Relaxed point defects in TiNiAs (Pnma)

Each is one defect in a periodic cell, named by the atoms that it adds and removes. Nearby atoms may have rearranged, and its site needn't be the most stable one. Unless it was free, the lattice is the bulk crystal's, which may come from another functional.

One interstitial N atom (As16NNi16Ti16), relaxed in r2SCAN with the lattice free:
49
Lattice="6.2853 0 7.1966 6.2212 0 -7.141 -6.2532 7.406 -0.0278" pbc="T T T"
As 4.545 2.8 -6.265
Ti 6.354 0.942 -5.889
Ti 3.28 4.683 -4.798
As 1.142 6.484 -4.495
Ni -1.158 6.484 -4.107
N 3.402 6.484 -4.096
Ni 5.295 2.796 -4.049
Ni 7.192 0.929 -3.093
Ni 0.939 4.634 -3.12
As 4.79 0.945 -2.713
As -1.464 4.618 -2.741
As 4.875 4.572 -2.589
Ti 2.961 2.809 -2.321
Ti -3.308 6.484 -2.329
Ti 3.011 6.484 -2.245
Ti -0.125 6.484 -1.367
Ti -0.139 2.814 -1.255
Ti 6.114 2.749 -1.227
As 1.674 0.936 -0.86
As 1.677 4.628 -0.863
As 7.93 0.934 -0.835
Ni 4.029 0.979 -0.488
Ni -2.225 4.584 -0.515
Ni 10.275 0.96 -0.372
Ni 4.022 4.603 -0.399
Ni 2.203 2.775 0.487
Ni 8.456 2.788 0.515
Ni -4.07 6.484 0.453
Ni 2.152 6.484 0.503
As -1.624 6.484 0.639
As 4.532 6.484 0.848
As 4.577 2.763 0.904
Ti 6.407 0.925 1.294
Ti 0.154 4.638 1.267
Ti 6.386 4.621 1.28
Ti 3.267 4.624 2.329
Ti 3.312 0.88 2.371
Ti 9.52 0.939 2.357
As 1.452 2.779 2.711
As 7.706 2.783 2.739
As 1.443 6.484 2.743
Ni -0.921 6.484 3.039
Ni 5.327 2.767 3.119
Ni 7.237 0.949 4.099
Ni 0.984 4.614 4.072
As 4.907 0.991 4.58
Ti 2.993 2.754 4.848
Ti -0.126 6.484 5.906
As 1.706 4.627 6.309
